Relaxed structures: Pm-3m RuAl(110) on I4/mmm Bi2O2Te(103)

8 cells of RuAl(110) on 3 of Bi2O2Te(103), with [1-1-1] along [3-3-1]; the film is strained by +3.4% and +0.2% in the plane and −0.9% along its normal. The learned potential PET-MAD placed the film on the substrate, for up to three pairs of terminations. DFT then relaxed up to 6 Å on each side of the interface, with the rest of the substrate held and the rest of the film rigid, and the same atoms of each slab alone.

The interface (48 Al, 48 Bi, 48 O, 48 Ru and 24 Te atoms), relaxed in r2SCAN+rVV10:
216
Lattice="-5.9695 -8.714 0 5.9695 -8.714 0 0 0 48" pbc="T T F"
O -2.002 -10.822 7.015
O 1.978 -10.822 7.015
O -0.012 -2.108 7.015
Bi -2 -13.008 7.532
Bi 1.98 -13.008 7.532
Bi -0.01 -4.294 7.532
Te -0.007 -15.702 7.636
Te -1.997 -6.988 7.636
Te 1.983 -6.988 7.636
Bi -4.012 -9.978 7.79
Bi -0.033 -9.978 7.79
Bi 3.947 -9.978 7.79
O -0.009 -12.143 8.319
O -1.999 -3.429 8.319
O 1.98 -3.429 8.319
O -1.994 -13.392 9.732
O 1.986 -13.392 9.732
O -0.004 -4.678 9.732
Bi -3.977 -6.981 10.177
Bi 0.002 -6.981 10.177
Bi 3.982 -6.981 10.177
Te -1.982 -9.761 10.418
Te 1.998 -9.761 10.418
Te 0.008 -1.047 10.418
Bi -0.003 -12.592 10.671
Bi -1.993 -3.879 10.671
Bi 1.987 -3.879 10.671
O 0.002 -14.762 11.18
O -1.988 -6.049 11.18
O 1.992 -6.049 11.18
O -3.98 -7.472 12.6
O 0 -7.472 12.6
O 3.98 -7.472 12.6
Bi -3.98 -9.73 13.208
Bi 0 -9.73 13.208
Bi 3.98 -9.73 13.208
Te -1.99 -12.511 13.325
Te 1.99 -12.511 13.325
Te 0 -3.796 13.325
Bi 0 -15.291 13.442
Bi -1.99 -6.577 13.442
Bi 1.99 -6.577 13.442
O -1.99 -8.835 14.05
O 1.99 -8.835 14.05
O 0 -0.121 14.05
O -3.98 -10.198 15.499
O 0 -10.198 15.499
O 3.98 -10.198 15.499
Bi 0 -12.457 16.107
Bi -1.99 -3.743 16.107
Bi 1.99 -3.743 16.107
Te -3.98 -6.523 16.224
Te 0 -6.523 16.224
Te 3.98 -6.523 16.224
Bi -1.99 -9.303 16.341
Bi 1.99 -9.303 16.341
Bi 0 -0.589 16.341
O -1.99 -11.561 16.949
O 1.99 -11.561 16.949
O 0 -2.847 16.949
O 0 -12.925 18.398
O -1.99 -4.21 18.398
O 1.99 -4.21 18.398
Bi 0 -15.183 19.006
Bi -1.99 -6.469 19.006
Bi 1.99 -6.469 19.006
Te -3.98 -9.249 19.123
Te 0 -9.249 19.123
Te 3.98 -9.249 19.123
Bi -1.99 -12.029 19.24
Bi 1.99 -12.029 19.24
Bi 0 -3.315 19.24
O -1.99 -14.288 19.848
O 1.99 -14.288 19.848
O 0 -5.574 19.848
O 0 -15.651 21.297
O -1.99 -6.937 21.297
O 1.99 -6.937 21.297
Bi -1.99 -9.195 21.905
Bi 1.99 -9.195 21.905
Bi 0 -0.481 21.905
Te 0 -11.975 22.022
Te -1.99 -3.261 22.022
Te 1.99 -3.261 22.022
Bi -3.98 -6.042 22.139
Bi 0 -6.042 22.139
Bi 3.98 -6.042 22.139
O -3.98 -8.3 22.747
O 0 -8.3 22.747
O 3.98 -8.3 22.747
O -1.98 -9.599 24.157
O 1.963 -9.598 24.209
O 0.021 -0.835 24.18
Bi -2.041 -11.897 24.743
Te -0.01 -14.718 24.867
Bi 2.103 -11.916 24.946
Bi 0.011 -8.773 24.947
Bi -4.031 -8.676 24.941
Bi -0.065 -3.271 24.876
Bi 4.014 -8.704 24.952
Te 1.996 -6.014 24.972
Te -1.989 -5.899 25.063
O 4.02 -10.936 25.426
O -3.969 -10.904 25.491
O -0.064 -10.956 25.578
O 0.21 -3.716 27.07
O -2.242 -12.382 27.176
O 1.998 -12.217 27.198
Bi -0.051 -11.522 27.838
Bi -4.062 -11.196 27.777
Bi -0.007 -5.931 27.837
Te 0.219 -17.003 28.031
Bi 2.107 -14.339 28.021
Bi 3.881 -5.801 28.011
Bi 4.242 -10.579 28.325
Te -1.824 -8.73 28.34
Te 1.683 -8.715 28.312
O -0.031 -13.736 28.473
O -1.514 -4.017 29.549
O 1.506 -4 29.55
Ru -0.02 -9.575 30.287
Ru -2.945 -5.18 30.548
Ru -0.007 -5.181 30.504
Ru 2.94 -5.189 30.52
Ru -0.019 -0.699 30.482
Ru -0.012 -13.802 30.589
Ru 2.917 -9.504 30.563
Ru -2.926 -9.476 30.65
Al -4.472 -7.307 30.744
Al -1.493 -7.298 30.714
Al 1.474 -7.307 30.714
Al -1.548 -11.691 30.785
Al 1.528 -11.692 30.762
Al 4.448 -7.327 30.758
Al 1.465 -2.727 30.82
Al -1.477 -2.819 30.898
Ru -0.013 -15.944 32.748
Al -1.535 -13.808 32.673
Al 1.512 -13.812 32.68
Ru -0.006 -11.653 32.742
Al -1.459 -9.467 32.687
Al 1.443 -9.461 32.674
Al -4.511 -9.409 32.705
Al 4.476 -9.411 32.689
Ru -2.98 -7.266 32.743
Ru -0.012 -7.261 32.704
Ru 2.957 -7.27 32.731
Al -1.489 -5.084 32.745
Al 1.471 -5.082 32.73
Ru -3.013 -11.609 32.779
Ru 2.974 -11.604 32.787
Ru 0.002 -2.904 32.789
Ru -0.016 -13.798 34.791
Al -1.494 -11.619 34.828
Al 1.467 -11.623 34.838
Ru -2.997 -9.437 34.799
Ru -0.01 -9.439 34.792
Ru 2.975 -9.441 34.793
Al -4.486 -7.263 34.822
Al -1.495 -7.27 34.82
Al 1.475 -7.274 34.819
Al 4.458 -7.268 34.821
Ru -3 -5.087 34.807
Ru -0.007 -5.094 34.811
Ru 2.979 -5.088 34.804
Al -1.503 -2.915 34.848
Ru -0.014 -0.714 34.808
Al 1.485 -2.911 34.854
Ru -0.012 -15.979 36.912
Al -1.504 -13.801 36.894
Al 1.481 -13.801 36.894
Ru -2.996 -11.622 36.912
Ru -0.012 -11.622 36.912
Ru 2.973 -11.622 36.912
Al -4.489 -9.444 36.894
Al -1.504 -9.444 36.894
Al 1.481 -9.444 36.894
Al 4.466 -9.444 36.894
Ru -2.996 -7.265 36.912
Ru -0.012 -7.265 36.912
Ru 2.973 -7.265 36.912
Al -1.504 -5.087 36.894
Al 1.481 -5.087 36.894
Ru -0.012 -2.908 36.912
Ru -0.011 -13.803 38.957
Al -1.503 -11.625 38.988
Al 1.481 -11.626 38.988
Ru -2.995 -9.446 38.957
Ru -0.011 -9.446 38.957
Ru 2.974 -9.446 38.957
Al -4.488 -7.268 38.988
Al -1.503 -7.269 38.988
Al 1.481 -7.269 38.988
Al 4.466 -7.269 38.988
Ru -2.995 -5.089 38.957
Ru -0.011 -5.089 38.957
Ru 2.974 -5.089 38.957
Al -1.503 -2.912 38.988
Al 1.481 -2.912 38.988
Ru -0.011 -0.732 38.957
Ru -0.009 -15.98 41.026
Al -1.502 -13.803 41.011
Al 1.483 -13.803 41.011
Ru -2.994 -11.623 41.026
Ru -0.009 -11.623 41.026
Ru 2.975 -11.623 41.026
Al -4.487 -9.446 41.011
Al -1.502 -9.446 41.011
Al 1.483 -9.446 41.011
Al 4.467 -9.446 41.011
Ru -2.994 -7.266 41.026
Ru -0.009 -7.266 41.026
Ru 2.975 -7.266 41.026
Al -1.502 -5.089 41.011
Al 1.483 -5.089 41.011
Ru -0.009 -2.909 41.026

The strained slab of Pm-3m RuAl(110) alone (48 Al and 48 Ru atoms), relaxed in r2SCAN+rVV10:
96
Lattice="-5.9695 -8.714 0 5.9695 -8.714 0 0 0 24" pbc="T T F"
Ru -0.008 -13.827 6.805
Al -1.504 -11.653 6.829
Al 1.48 -11.645 6.829
Ru -2.991 -9.468 6.805
Ru -0.016 -9.47 6.806
Ru 2.975 -9.469 6.805
Al -4.488 -7.294 6.828
Al -1.503 -7.284 6.829
Al 1.48 -7.295 6.83
Al 4.464 -7.285 6.829
Ru -2.999 -5.112 6.805
Ru -0.007 -5.11 6.806
Ru 2.967 -5.112 6.806
Al -1.504 -2.936 6.829
Al 1.481 -2.926 6.829
Ru -0.016 -0.754 6.805
Ru -0.012 -16.007 8.889
Al -1.504 -13.829 8.86
Al 1.48 -13.829 8.863
Ru -2.997 -11.65 8.889
Ru -0.012 -11.65 8.889
Ru 2.973 -11.65 8.889
Al -4.489 -9.471 8.86
Al -1.504 -9.472 8.864
Al 1.48 -9.472 8.861
Al 4.465 -9.472 8.863
Ru -2.997 -7.293 8.889
Ru -0.012 -7.293 8.89
Ru 2.972 -7.293 8.889
Al -1.504 -5.114 8.861
Al 1.48 -5.114 8.864
Ru -0.012 -2.936 8.889
Ru -0.013 -13.827 10.946
Ru -2.998 -9.47 10.946
Ru -0.012 -9.47 10.946
Ru 2.972 -9.47 10.946
Ru -2.997 -5.113 10.946
Ru -0.013 -5.113 10.946
Ru 2.973 -5.113 10.946
Ru -0.012 -0.756 10.946
Al -1.505 -11.648 10.962
Al 1.48 -11.648 10.962
Al -4.49 -7.291 10.962
Al -1.505 -7.292 10.963
Al 1.48 -7.291 10.963
Al 4.465 -7.292 10.962
Al -1.505 -2.934 10.962
Al 1.48 -2.935 10.962
Ru -0.013 -16.004 13.047
Al -1.505 -13.827 13.03
Al 1.48 -13.827 13.03
Ru -2.997 -11.647 13.047
Ru -0.013 -11.647 13.047
Ru 2.972 -11.647 13.047
Al -4.489 -9.47 13.03
Al -1.505 -9.47 13.03
Al 1.48 -9.47 13.03
Al 4.465 -9.47 13.03
Ru -2.997 -7.29 13.047
Ru -0.013 -7.29 13.047
Ru 2.972 -7.29 13.047
Al -1.505 -5.113 13.03
Al 1.48 -5.113 13.03
Ru -0.013 -2.933 13.047
Ru -0.012 -13.829 15.093
Al -1.504 -11.651 15.124
Al 1.48 -11.651 15.124
Ru -2.996 -9.472 15.093
Ru -0.012 -9.472 15.093
Ru 2.973 -9.472 15.093
Al -4.489 -7.294 15.124
Al -1.504 -7.294 15.124
Al 1.48 -7.294 15.124
Al 4.465 -7.294 15.124
Ru -2.996 -5.115 15.093
Ru -0.012 -5.115 15.093
Ru 2.973 -5.115 15.093
Al -1.504 -2.937 15.124
Al 1.48 -2.937 15.124
Ru -0.012 -0.758 15.093
Al -1.503 -13.828 17.146
Al 1.482 -13.828 17.146
Al -4.488 -9.471 17.146
Al -1.503 -9.471 17.146
Al 1.482 -9.471 17.146
Al 4.466 -9.471 17.146
Al -1.503 -5.114 17.146
Al 1.482 -5.114 17.146
Ru -0.01 -16.006 17.162
Ru -2.995 -11.649 17.162
Ru -0.01 -11.649 17.162
Ru 2.974 -11.649 17.162
Ru -2.995 -7.292 17.162
Ru -0.01 -7.292 17.162
Ru 2.974 -7.292 17.162
Ru -0.01 -2.935 17.162
